Relaxed structures from a DFT study of the reaction N-MoF5* + NH3 + NH3 → N-MoF4(NH2)* + NH3·HF (co-reactant's ligand exchange; following N-H* + MoF6 → N-MoF5* + HF; the grafted Mo is bonded to one N of the surface; one surface proton has also moved) on β-Si3N4(0001) with 6.0 NH2 and 6.0 NH per nm²

They can include metastable forms and reference structures, such as a clean host or a free molecule. Learned potentials proposed many of the starting structures, and made any amorphous part.

A slab (F5H44MoN69Si45), relaxed in r2SCAN+rVV10 with the first 60 atoms held:
164
Lattice="13.1581 0 0 -6.5791 11.3953 0 0 0 27.5" pbc="T T F"
H 10.907 0.976 6
H 6.859 1.361 6
H 1.971 1.461 6
H 4.328 4.775 6
H 0.28 5.159 6
H 8.55 5.26 6
H -2.251 8.573 6
H 6.859 8.958 6
H 1.971 9.058 6
H 4.546 1.866 6.36
H -0.657 2.727 6.36
H 9.269 3.005 6.359
H -2.033 5.664 6.36
H 5.922 6.525 6.36
H 2.689 6.803 6.359
H 4.546 9.463 6.36
H -0.657 10.323 6.36
H -3.89 10.602 6.359
N 8.772 0 7.197
Si 10.487 0.212 7.197
Si 7.731 1.379 7.197
Si 1.52 2.207 7.197
N -0.203 2.392 7.197
N 4.609 2.426 7.197
N 8.752 2.779 7.197
N 2.193 3.798 7.197
Si 3.908 4.011 7.197
Si 1.152 5.177 7.197
Si 8.099 6.006 7.197
N -1.97 6.225 7.197
N 6.376 6.191 7.197
N 2.173 6.577 7.197
N -4.386 7.597 7.197
Si -2.672 7.809 7.197
Si 7.731 8.975 7.197
Si 1.52 9.804 7.197
N -0.203 9.989 7.197
N 4.609 10.023 7.197
N -4.406 10.375 7.197
N 4.386 0 8.649
N 10.985 1.02 8.649
N 1.97 1.372 8.649
N 6.783 1.406 8.649
Si 5.059 1.591 8.649
Si -1.152 2.42 8.649
Si 9.251 3.586 8.649
N -2.193 3.799 8.649
N 4.406 4.818 8.649
N 0.203 5.205 8.649
N 8.549 5.171 8.649
Si -1.52 5.389 8.649
Si 5.427 6.218 8.649
Si 2.672 7.384 8.649
N 4.386 7.597 8.649
N -2.173 8.617 8.649
N 1.97 8.969 8.649
N 6.782 9.003 8.649
Si 5.059 9.188 8.649
Si -1.152 10.017 8.649
Si -3.908 11.183 8.649
Si 10.494 0.201 10.107
Si 7.738 1.393 10.105
Si 1.504 2.205 10.103
N -0.219 2.397 10.098
N 4.62 2.418 10.098
N 8.762 2.792 10.095
N 2.19 3.798 10.126
Si 3.912 3.999 10.1
Si 1.154 5.178 10.099
Si 8.092 6.008 10.102
N -1.96 6.214 10.092
N 6.364 6.184 10.091
N 2.192 6.577 10.1
N -4.386 7.599 10.122
Si -2.667 7.801 10.105
Si 7.741 8.99 10.106
Si 1.499 9.813 10.087
N -0.221 9.991 10.093
N 4.617 10.007 10.101
N -4.399 10.395 10.097
N 2.193 11.394 10.12
Si 2.71 7.431 11.501
N 1.945 8.959 11.535
N 4.384 0.01 11.647
N 10.993 0.998 11.561
N 1.957 1.387 11.558
N 6.798 1.424 11.556
Si 5.084 1.592 11.563
Si -1.167 2.405 11.561
Si 9.243 3.602 11.562
N -2.193 3.798 11.648
N 4.385 4.821 11.554
N 0.213 5.236 11.56
N 8.54 5.179 11.553
Si -1.521 5.389 11.556
Si 5.435 6.199 11.555
N 4.405 7.596 11.644
N -2.17 8.603 11.555
N 6.806 9.019 11.562
Si 5.094 9.195 11.567
Si -1.173 10.01 11.555
Si -3.913 11.205 11.562
N -0.15 2.429 12.935
N 4.595 2.469 12.949
N 8.739 2.737 12.942
N 6.434 6.214 12.934
N -2.013 6.257 12.937
N -0.158 10.015 12.922
N 4.561 10.046 12.942
N -4.41 10.339 12.945
Si 10.481 0.226 13.037
Si 7.717 1.37 13.035
Si 1.543 2.21 13.028
Si 3.916 4.023 13.024
Si 1.093 5.102 13.03
Si 8.133 6.013 13.023
N 2.199 6.558 13.001
Si -2.672 7.837 13.034
Si 7.731 8.968 13.039
Si 1.53 9.842 12.974
N 8.775 0.008 13.118
N 2.202 3.815 13.153
N -4.377 7.604 13.167
H 3.056 6.29 13.54
H 9.474 2.715 13.649
H -2.432 5.63 13.625
H 6.101 6.907 13.607
H 1.795 7.292 13.621
H -3.664 10.316 13.641
H -0.512 10.637 13.648
H 4.234 1.841 13.666
H -0.549 2.979 13.691
H 4.358 9.447 13.738
N 2.111 1.415 14.44
N 4.276 5.015 14.376
N 8.699 5.193 14.427
N -2.236 8.722 14.442
N 1.95 8.927 14.363
N 6.757 8.859 14.442
N 10.879 1.097 14.464
N 6.769 1.24 14.457
N 0.164 5.176 14.453
H -0.545 5.894 14.515
H 1.802 0.471 14.617
H 8.373 4.257 14.613
H 5.225 5.294 14.566
H 11.854 1.219 14.695
H 6.157 1.988 14.74
H -1.264 8.845 14.688
H 6.073 9.544 14.718
H 7.238 0.811 15.247
H 3.727 4.934 15.219
H 10.363 0.769 15.275
H 2.105 1.968 15.285
H 0.701 5.138 15.311
H 8.729 5.746 15.272
H 7.169 8.423 15.254
H -2.766 8.483 15.269
F 4.129 8.886 15.893
F 2.453 6.851 16.058
Mo 2.243 8.738 16.096
F 2.103 10.621 16.322
F 0.431 8.472 16.527
F 2.587 8.761 17.975

A slab (F5H50MoN71Si45), relaxed in r2SCAN+rVV10 with the first 60 atoms held:
172
Lattice="13.1581 0 0 -6.5791 11.3953 0 0 0 27.5" pbc="T T F"
H 10.907 0.976 6
H 6.859 1.361 6
H 1.971 1.461 6
H 4.328 4.775 6
H 0.28 5.159 6
H 8.55 5.26 6
H -2.251 8.573 6
H 6.859 8.958 6
H 1.971 9.058 6
H 4.546 1.866 6.36
H -0.657 2.727 6.36
H 9.269 3.005 6.359
H -2.033 5.664 6.36
H 5.922 6.525 6.36
H 2.689 6.803 6.359
H 4.546 9.463 6.36
H -0.657 10.323 6.36
H -3.89 10.602 6.359
N 8.772 0 7.197
Si 10.487 0.212 7.197
Si 7.731 1.379 7.197
Si 1.52 2.207 7.197
N -0.203 2.392 7.197
N 4.609 2.426 7.197
N 8.752 2.779 7.197
N 2.193 3.798 7.197
Si 3.908 4.011 7.197
Si 1.152 5.177 7.197
Si 8.099 6.006 7.197
N -1.97 6.225 7.197
N 6.376 6.191 7.197
N 2.173 6.577 7.197
N -4.386 7.597 7.197
Si -2.672 7.809 7.197
Si 7.731 8.975 7.197
Si 1.52 9.804 7.197
N -0.203 9.989 7.197
N 4.609 10.023 7.197
N -4.406 10.375 7.197
N 4.386 0 8.649
N 10.985 1.02 8.649
N 1.97 1.372 8.649
N 6.783 1.406 8.649
Si 5.059 1.591 8.649
Si -1.152 2.42 8.649
Si 9.251 3.586 8.649
N -2.193 3.799 8.649
N 4.406 4.818 8.649
N 0.203 5.205 8.649
N 8.549 5.171 8.649
Si -1.52 5.389 8.649
Si 5.427 6.218 8.649
Si 2.672 7.384 8.649
N 4.386 7.597 8.649
N -2.173 8.617 8.649
N 1.97 8.969 8.649
N 6.782 9.003 8.649
Si 5.059 9.188 8.649
Si -1.152 10.017 8.649
Si -3.908 11.183 8.649
Si 10.494 0.2 10.106
Si 7.739 1.392 10.104
Si 1.504 2.206 10.101
N -0.22 2.397 10.097
N 4.62 2.42 10.097
N 8.763 2.791 10.094
N 2.188 3.799 10.125
Si 3.91 3.999 10.099
Si 1.153 5.179 10.099
Si 8.092 6.009 10.102
N -1.959 6.214 10.093
N 6.363 6.183 10.093
N 2.189 6.58 10.102
N -4.385 7.598 10.116
Si -2.668 7.801 10.104
Si 7.74 8.989 10.109
Si 1.498 9.811 10.089
N -0.221 9.989 10.094
N 4.615 10.005 10.101
N -4.4 10.394 10.094
N 2.192 11.392 10.123
Si 2.711 7.433 11.503
N 1.941 8.958 11.544
N 4.385 0.008 11.642
N 10.986 1.003 11.558
N 1.96 1.389 11.555
N 6.799 1.425 11.555
Si 5.084 1.589 11.558
Si -1.169 2.406 11.559
Si 9.243 3.604 11.559
N -2.193 3.8 11.648
N 4.378 4.824 11.554
N 0.213 5.238 11.562
N 8.54 5.18 11.551
Si -1.524 5.392 11.56
Si 5.433 6.201 11.557
N 4.404 7.597 11.646
N -2.17 8.601 11.554
N 6.809 9.016 11.565
Si 5.101 9.196 11.568
Si -1.176 10.007 11.554
Si -3.913 11.203 11.557
N -0.15 2.426 12.932
N 4.594 2.463 12.945
N 8.742 2.738 12.941
N 6.431 6.197 12.934
N -2.014 6.259 12.943
N -0.162 10.017 12.924
N 4.552 10.05 12.932
N -4.413 10.344 12.934
Si 10.481 0.228 13.033
Si 7.716 1.376 13.034
Si 1.542 2.204 13.025
Si 3.917 4.017 13.019
Si 1.093 5.094 13.028
Si 8.131 6.01 13.025
N 2.196 6.559 13.007
Si -2.684 7.837 13.034
Si 1.526 9.85 12.974
N 8.773 0.013 13.127
N -4.384 7.6 13.147
Si 7.732 8.972 13.059
N 2.203 3.81 13.154
H 9.476 2.718 13.648
H -2.447 5.637 13.628
H 3.049 6.3 13.552
H 1.769 7.279 13.619
H -3.687 10.342 13.648
H -0.52 10.638 13.647
H 4.229 1.834 13.659
H -0.552 2.971 13.69
H 6.049 6.756 13.692
H 4.441 9.478 13.766
N 2.105 1.41 14.44
N 4.276 4.987 14.386
N 8.702 5.196 14.431
N -2.257 8.726 14.44
N 1.909 8.953 14.401
N 10.885 1.097 14.461
N 6.764 1.251 14.456
N 0.165 5.173 14.451
H -0.562 5.871 14.512
N 6.873 8.999 14.518
H 1.792 0.469 14.629
H 8.365 4.256 14.581
H 5.22 5.249 14.629
H 11.861 1.214 14.69
H 6.148 2.002 14.726
H -1.29 8.848 14.7
H 6.159 9.675 14.726
H 6.794 8.19 15.126
H 3.701 4.879 15.21
H 7.241 0.846 15.253
H 10.366 0.775 15.272
H 2.115 1.971 15.28
H 0.684 5.108 15.318
H 8.564 5.75 15.268
H -2.822 8.523 15.254
F 4.2 9.005 15.706
F 2.624 6.913 16.061
Mo 2.331 8.792 16.098
H 5.021 6.741 16.327
N 6.028 6.656 16.439
F 2.171 10.661 16.365
F 0.611 8.473 16.751
H 6.184 5.775 16.92
H 6.252 7.394 17.118
H 6.257 9.904 17.439
F 2.989 8.809 17.923
N 6.045 9.186 18.123
H 5.029 9.15 18.186
H 6.392 9.52 19.015

A slab (F5H50MoN71Si45), relaxed in r2SCAN+rVV10 with the first 60 atoms held:
172
Lattice="13.1581 0 0 -6.5791 11.3953 0 0 0 27.5" pbc="T T F"
H 10.907 0.976 6
H 6.859 1.361 6
H 1.971 1.461 6
H 4.328 4.775 6
H 0.28 5.159 6
H 8.55 5.26 6
H -2.251 8.573 6
H 6.859 8.958 6
H 1.971 9.058 6
H 4.546 1.866 6.36
H -0.657 2.727 6.36
H 9.269 3.005 6.359
H -2.033 5.664 6.36
H 5.922 6.525 6.36
H 2.689 6.803 6.359
H 4.546 9.463 6.36
H -0.657 10.323 6.36
H -3.89 10.602 6.359
N 8.772 0 7.197
Si 10.487 0.212 7.197
Si 7.731 1.379 7.197
Si 1.52 2.207 7.197
N -0.203 2.392 7.197
N 4.609 2.426 7.197
N 8.752 2.779 7.197
N 2.193 3.798 7.197
Si 3.908 4.011 7.197
Si 1.152 5.177 7.197
Si 8.099 6.006 7.197
N -1.97 6.225 7.197
N 6.376 6.191 7.197
N 2.173 6.577 7.197
N -4.386 7.597 7.197
Si -2.672 7.809 7.197
Si 7.731 8.975 7.197
Si 1.52 9.804 7.197
N -0.203 9.989 7.197
N 4.609 10.023 7.197
N -4.406 10.375 7.197
N 4.386 0 8.649
N 10.985 1.02 8.649
N 1.97 1.372 8.649
N 6.783 1.406 8.649
Si 5.059 1.591 8.649
Si -1.152 2.42 8.649
Si 9.251 3.586 8.649
N -2.193 3.799 8.649
N 4.406 4.818 8.649
N 0.203 5.205 8.649
N 8.549 5.171 8.649
Si -1.52 5.389 8.649
Si 5.427 6.218 8.649
Si 2.672 7.384 8.649
N 4.386 7.597 8.649
N -2.173 8.617 8.649
N 1.97 8.969 8.649
N 6.782 9.003 8.649
Si 5.059 9.188 8.649
Si -1.152 10.017 8.649
Si -3.908 11.183 8.649
Si 10.493 0.202 10.105
Si 7.738 1.394 10.105
Si 1.504 2.204 10.102
N -0.219 2.397 10.096
N 4.62 2.418 10.097
N 8.762 2.793 10.096
N 2.19 3.797 10.122
Si 3.911 3.998 10.098
Si 1.154 5.177 10.098
Si 8.092 6.008 10.103
N -1.96 6.216 10.091
N 6.363 6.185 10.092
N 2.191 6.578 10.102
N -4.386 7.6 10.12
Si -2.668 7.802 10.103
Si 7.74 8.989 10.106
Si 1.5 9.812 10.089
N -0.22 9.99 10.093
N 4.614 10.005 10.101
N -4.399 10.394 10.097
N 2.192 11.393 10.123
Si 2.71 7.428 11.505
N 1.944 8.958 11.543
N 4.383 0.008 11.648
N 10.988 1.004 11.557
N 1.956 1.383 11.557
N 6.797 1.421 11.555
Si 5.083 1.59 11.561
Si -1.169 2.409 11.558
Si 9.24 3.607 11.563
N -2.194 3.801 11.649
N 4.382 4.822 11.552
N 0.213 5.235 11.555
N 8.539 5.183 11.553
Si -1.521 5.392 11.557
Si 5.437 6.196 11.559
N -2.17 8.608 11.551
N 6.803 9.016 11.562
Si 5.093 9.194 11.567
Si -1.172 10.012 11.553
Si -3.915 11.2 11.565
N 4.405 7.594 11.652
N -0.152 2.424 12.931
N 4.591 2.467 12.945
N 8.731 2.742 12.941
N 6.434 6.196 12.941
N -2.005 6.268 12.934
N -0.157 10.025 12.924
N 4.558 10.055 12.936
Si 10.482 0.236 13.033
Si 7.713 1.376 13.036
Si 1.54 2.206 13.023
Si 3.909 4.019 13.018
Si 1.083 5.091 13.029
Si 8.136 6.009 13.034
N 2.188 6.557 13.007
Si -2.675 7.843 13.029
Si 7.727 8.964 13.039
Si 1.531 9.849 12.975
N -4.416 10.339 12.951
N 8.776 0.014 13.131
N 2.198 3.809 13.137
N -4.378 7.604 13.157
H -2.389 5.641 13.639
H 3.04 6.291 13.554
H 6.097 6.877 13.622
H 1.767 7.281 13.619
H -3.671 10.301 13.648
H -0.5 10.679 13.628
H 4.223 1.84 13.66
H 9.451 2.743 13.661
H -0.546 2.989 13.68
H 4.389 9.473 13.75
N 6.755 1.247 14.449
N 2.109 1.43 14.447
N 4.254 4.999 14.381
N 0.162 5.146 14.448
N 8.701 5.213 14.44
N -2.244 8.739 14.433
N 6.742 8.85 14.443
N 1.944 8.95 14.392
N 10.898 1.111 14.456
H 1.811 0.485 14.636
H 5.197 5.28 14.599
H -0.498 5.902 14.561
H -1.26 8.919 14.582
H 11.882 1.224 14.651
H 6.132 1.989 14.724
H 8.372 4.299 14.704
H 6.107 9.576 14.738
H 7.184 0.785 15.242
H 3.685 4.889 15.208
H 9.007 5.77 15.226
H 7.191 8.432 15.246
H 10.427 0.744 15.276
H 2.073 2.004 15.279
H 0.656 4.924 15.317
H -2.627 8.311 15.27
F 4.005 9.544 15.938
F 3.015 7.098 16.102
Mo 2.251 8.834 16.122
F 1.513 10.557 16.398
H -1.859 5.37 16.458
F 0.613 7.979 16.561
N -2.128 6.316 16.709
H -1.269 6.862 16.744
H 2.019 5.652 17.145
N 1.489 4.786 17.194
H 0.664 5.002 17.743
H -2.478 6.273 17.659
H 2.034 4.143 17.758
F 2.601 8.933 18.008

A slab (F5H50MoN71Si45), relaxed in r2SCAN+rVV10 with the first 60 atoms held:
172
Lattice="13.1581 0 0 -6.5791 11.3953 0 0 0 27.5" pbc="T T F"
H 10.907 0.976 6
H 6.859 1.361 6
H 1.971 1.461 6
H 4.328 4.775 6
H 0.28 5.159 6
H 8.55 5.26 6
H -2.251 8.573 6
H 6.859 8.958 6
H 1.971 9.058 6
H 4.546 1.866 6.36
H -0.657 2.727 6.36
H 9.269 3.005 6.359
H -2.033 5.664 6.36
H 5.922 6.525 6.36
H 2.689 6.803 6.359
H 4.546 9.463 6.36
H -0.657 10.323 6.36
H -3.89 10.602 6.359
N 8.772 0 7.197
Si 10.487 0.212 7.197
Si 7.731 1.379 7.197
Si 1.52 2.207 7.197
N -0.203 2.392 7.197
N 4.609 2.426 7.197
N 8.752 2.779 7.197
N 2.193 3.798 7.197
Si 3.908 4.011 7.197
Si 1.152 5.177 7.197
Si 8.099 6.006 7.197
N -1.97 6.225 7.197
N 6.376 6.191 7.197
N 2.173 6.577 7.197
N -4.386 7.597 7.197
Si -2.672 7.809 7.197
Si 7.731 8.975 7.197
Si 1.52 9.804 7.197
N -0.203 9.989 7.197
N 4.609 10.023 7.197
N -4.406 10.375 7.197
N 4.386 0 8.649
N 10.985 1.02 8.649
N 1.97 1.372 8.649
N 6.783 1.406 8.649
Si 5.059 1.591 8.649
Si -1.152 2.42 8.649
Si 9.251 3.586 8.649
N -2.193 3.799 8.649
N 4.406 4.818 8.649
N 0.203 5.205 8.649
N 8.549 5.171 8.649
Si -1.52 5.389 8.649
Si 5.427 6.218 8.649
Si 2.672 7.384 8.649
N 4.386 7.597 8.649
N -2.173 8.617 8.649
N 1.97 8.969 8.649
N 6.782 9.003 8.649
Si 5.059 9.188 8.649
Si -1.152 10.017 8.649
Si -3.908 11.183 8.649
Si 10.494 0.201 10.107
Si 7.738 1.393 10.105
Si 1.505 2.206 10.102
N -0.22 2.396 10.097
N 4.621 2.419 10.097
N 8.763 2.792 10.096
N 2.19 3.798 10.115
Si 3.911 3.999 10.097
Si 1.155 5.178 10.097
Si 8.092 6.009 10.102
N -1.962 6.214 10.093
N 6.365 6.188 10.091
N 2.19 6.58 10.103
N -4.386 7.6 10.123
Si -2.667 7.801 10.104
Si 7.741 8.99 10.106
Si 1.499 9.812 10.089
N -0.221 9.99 10.094
N 4.616 10.006 10.102
N -4.398 10.393 10.097
N 2.192 11.393 10.122
N 4.386 4.825 11.547
Si 2.707 7.429 11.509
N 1.943 8.96 11.543
N 4.384 0.011 11.646
N 10.991 0.997 11.562
N 1.959 1.386 11.553
N 6.798 1.425 11.556
Si 5.083 1.594 11.562
Si -1.164 2.403 11.562
Si 9.245 3.604 11.562
N 0.211 5.234 11.552
N 8.541 5.182 11.554
Si -1.52 5.39 11.557
Si 5.434 6.2 11.554
N 4.402 7.596 11.648
N -2.17 8.604 11.555
N 6.805 9.018 11.563
Si 5.093 9.193 11.568
Si -1.176 10.012 11.553
Si -3.915 11.207 11.561
N -2.191 3.797 11.65
N -0.149 2.411 12.936
N 4.6 2.472 12.949
N 8.74 2.741 12.945
N 6.432 6.21 12.935
N -1.999 6.262 12.94
N -0.162 10.022 12.922
N 4.556 10.043 12.944
N -4.418 10.349 12.946
Si 10.484 0.227 13.038
Si 7.717 1.376 13.033
Si 1.547 2.208 13.025
Si 3.913 4.027 13.014
Si 1.09 5.088 13.02
Si 8.131 6.014 13.024
N 2.181 6.561 13.011
Si -2.67 7.837 13.035
Si 7.734 8.972 13.038
Si 1.525 9.852 12.972
N 8.776 0.014 13.123
N 2.203 3.812 13.105
N -4.375 7.606 13.168
H -2.393 5.635 13.641
H 3.027 6.285 13.572
H 6.089 6.888 13.617
H 1.751 7.279 13.622
H -0.512 10.657 13.64
H 4.215 1.849 13.658
H 9.475 2.718 13.651
H -0.538 2.976 13.687
H 4.365 9.44 13.741
H -3.686 10.349 13.656
N 4.23 5.015 14.38
N 8.691 5.197 14.434
N -2.236 8.725 14.443
N 6.766 8.864 14.446
N 1.918 8.97 14.397
N 10.884 1.095 14.466
N 6.764 1.246 14.454
N 2.134 1.474 14.459
N 0.175 5.103 14.452
H 8.354 4.264 14.618
H 5.181 5.259 14.606
H -0.481 5.853 14.613
H 1.807 0.56 14.729
H 11.86 1.234 14.684
H 6.133 1.985 14.718
H -1.265 8.874 14.677
H 6.087 9.554 14.72
H 2.2 2.112 15.247
H 3.696 4.774 15.212
H 10.382 0.755 15.28
H 7.242 0.851 15.255
H 0.748 4.93 15.272
H 8.701 5.755 15.277
H 7.192 8.443 15.258
H -2.759 8.487 15.274
F 4.147 8.651 15.798
F 2.216 6.851 16.052
Mo 2.26 8.742 16.106
F 2.4 10.605 16.407
F 0.471 8.744 16.668
H 4.954 6.673 16.832
N 2.503 3.965 16.977
H 3.247 4.622 17.242
H 1.651 4.385 17.336
H 2.653 3.136 17.544
N 4.657 6.135 17.641
F 2.766 8.573 17.971
H 4.031 6.771 18.131
H 5.472 6.019 18.232

A slab (F5H50MoN71Si45), relaxed in r2SCAN+rVV10 with the first 60 atoms held:
172
Lattice="13.1581 0 0 -6.5791 11.3953 0 0 0 27.5" pbc="T T F"
H 10.907 0.976 6
H 6.859 1.361 6
H 1.971 1.461 6
H 4.328 4.775 6
H 0.28 5.159 6
H 8.55 5.26 6
H -2.251 8.573 6
H 6.859 8.958 6
H 1.971 9.058 6
H 4.546 1.866 6.36
H -0.657 2.727 6.36
H 9.268 3.005 6.359
H -2.033 5.664 6.36
H 5.922 6.525 6.36
H 2.69 6.803 6.359
H 4.546 9.463 6.36
H -0.657 10.323 6.36
H -3.89 10.602 6.359
N 8.772 0 7.197
Si 10.487 0.212 7.197
Si 7.731 1.378 7.197
Si 1.52 2.207 7.197
N -0.203 2.392 7.197
N 4.609 2.426 7.197
N 8.752 2.779 7.197
N 2.193 3.798 7.197
Si 3.908 4.011 7.197
Si 1.152 5.177 7.197
Si 8.099 6.006 7.197
N -1.97 6.225 7.197
N 6.376 6.19 7.197
N 2.173 6.577 7.197
N -4.386 7.597 7.197
Si -2.672 7.809 7.197
Si 7.731 8.975 7.197
Si 1.52 9.804 7.197
N -0.203 9.989 7.197
N 4.609 10.023 7.197
N -4.406 10.375 7.197
N 4.386 0 8.649
N 10.985 1.02 8.649
N 1.97 1.372 8.649
N 6.782 1.406 8.649
Si 5.059 1.591 8.649
Si -1.152 2.42 8.649
Si 9.251 3.586 8.649
N -2.193 3.798 8.649
N 4.406 4.818 8.649
N 0.203 5.205 8.649
N 8.549 5.171 8.649
Si -1.52 5.39 8.649
Si 5.427 6.218 8.649
Si 2.672 7.384 8.649
N 4.386 7.597 8.649
N -2.173 8.617 8.649
N 1.97 8.969 8.649
N 6.782 9.003 8.649
Si 5.059 9.188 8.649
Si -1.152 10.017 8.649
Si -3.908 11.183 8.649
Si 10.494 0.201 10.105
Si 7.739 1.392 10.105
Si 1.505 2.207 10.1
N -0.219 2.397 10.095
N 4.621 2.419 10.096
N 8.762 2.791 10.095
N 2.189 3.801 10.122
Si 3.912 4 10.102
Si 1.153 5.18 10.098
Si 8.089 6.008 10.103
N -1.962 6.215 10.092
N 6.361 6.186 10.093
N 2.185 6.584 10.106
N -4.386 7.598 10.119
Si -2.669 7.801 10.103
Si 7.739 8.988 10.109
Si 1.5 9.808 10.096
N -0.219 9.986 10.097
N 4.613 10.007 10.099
N -4.397 10.39 10.092
N 2.192 11.391 10.13
N 1.961 1.384 11.547
Si 2.707 7.43 11.513
N 4.39 0.005 11.64
N 10.988 1.002 11.557
N 6.8 1.425 11.557
Si 5.083 1.588 11.557
Si -1.167 2.407 11.556
Si 9.241 3.606 11.561
N -2.195 3.8 11.646
N 4.382 4.822 11.558
N 0.209 5.234 11.554
N 8.528 5.178 11.556
Si -1.526 5.392 11.557
Si 5.427 6.204 11.555
N 4.398 7.599 11.637
N -2.167 8.6 11.555
N 1.937 8.959 11.565
N 6.806 9.021 11.566
Si 5.097 9.196 11.563
Si -1.172 10.004 11.557
Si -3.909 11.203 11.552
N -0.146 2.426 12.924
N 4.586 2.455 12.941
N 8.75 2.739 12.945
N 6.42 6.231 12.937
N -2.025 6.258 12.938
N -0.162 10.017 12.937
N 4.55 10.048 12.93
N -4.412 10.35 12.93
Si 10.489 0.231 13.035
Si 7.718 1.384 13.032
Si 1.546 2.197 13.019
Si 3.918 4.017 13.03
Si 1.088 5.072 13.019
Si 8.118 6.019 13.025
N 2.181 6.55 13.015
Si -2.691 7.837 13.03
Si 1.526 9.858 12.996
N 8.777 0.021 13.146
N 2.204 3.799 13.138
N -4.39 7.606 13.148
Si 7.731 8.983 13.059
H 4.207 1.826 13.647
H 9.494 2.702 13.642
H -2.467 5.636 13.62
H 3.027 6.295 13.584
H 6.045 6.866 13.64
H 1.714 7.246 13.61
H -0.522 10.656 13.645
H -0.525 3.01 13.668
H 4.435 9.433 13.73
H -3.693 10.356 13.65
N 10.92 1.121 14.442
N 6.743 1.275 14.444
N 2.108 1.411 14.439
N 4.275 4.977 14.39
N 0.129 5.108 14.423
N 8.685 5.204 14.432
N -2.266 8.728 14.436
H 5.217 5.317 14.508
H -0.595 5.812 14.469
N 1.932 9.019 14.466
N 6.88 9.003 14.522
H 11.906 1.286 14.585
H 8.37 4.253 14.563
H 1.78 0.481 14.652
H 6.109 2.027 14.667
H -1.298 8.875 14.68
H 6.176 9.682 14.757
F 4.192 7.86 14.99
H 6.889 8.222 15.171
H 10.52 0.709 15.278
H 7.221 0.936 15.268
H 2.148 1.991 15.266
H 3.849 4.776 15.297
H 0.669 5.102 15.279
H 8.506 5.751 15.268
H -2.825 8.52 15.252
F 1.959 6.771 15.979
Mo 2.676 8.527 15.97
F 3.6 10.153 16.226
H 6.285 5.689 16.635
N 6.506 6.68 16.663
H 5.611 7.152 16.792
F 1.367 9.062 17.175
N 3.485 4.771 17.379
H 3.637 5.769 17.512
H 7.018 6.823 17.528
F 3.779 7.86 17.464
H 2.502 4.629 17.587
H 3.998 4.293 18.111
